Relaxed surfaces of Zr4C3O2 (R-3m)

Miller indices refer to the conventional cell with roughly a = 3.4 Å, c = 34.2 Å. A slab's termination, or an adsorbate's site, needn't be the most stable one. Unless it was free, the lattice is the bulk crystal's, which may come from another functional.

A (0001) slab with H added as an adsorbate (C12HO8Zr16), relaxed in r2SCAN with the first 20 atoms held:
37
Lattice="6.7379 0 0 -3.369 5.8352 0 0 0 24.8876" pbc="T T F"
O 0 0 6.208
O 3.369 0 6.208
O -1.684 2.918 6.208
O 1.684 2.918 6.208
Zr 0 1.945 7.085
Zr 3.369 1.945 7.085
Zr -1.684 4.863 7.085
Zr 1.684 4.863 7.085
C 1.684 0.973 8.48
C 5.053 0.973 8.48
C 0 3.89 8.48
C 3.369 3.89 8.48
Zr 0 0 9.834
Zr 3.369 0 9.834
Zr -1.684 2.918 9.834
Zr 1.684 2.918 9.834
C 0 1.945 11.194
C 3.369 1.945 11.194
C -1.684 4.863 11.194
C 1.684 4.863 11.194
Zr 5.054 0.963 12.514
Zr 0.008 3.895 12.515
Zr 3.361 3.895 12.514
Zr 1.685 0.973 12.557
C 0.013 0.008 13.937
C 3.357 0.007 13.937
C -1.684 2.918 13.932
C 1.685 2.904 13.937
Zr -0.061 1.981 15.227
Zr 3.432 1.981 15.227
Zr -1.684 4.792 15.227
Zr 1.685 4.863 15.289
O 5.054 0.982 16.202
O -0.007 3.886 16.202
O 3.377 3.886 16.202
O 1.685 0.973 16.415
H 1.687 0.974 17.378
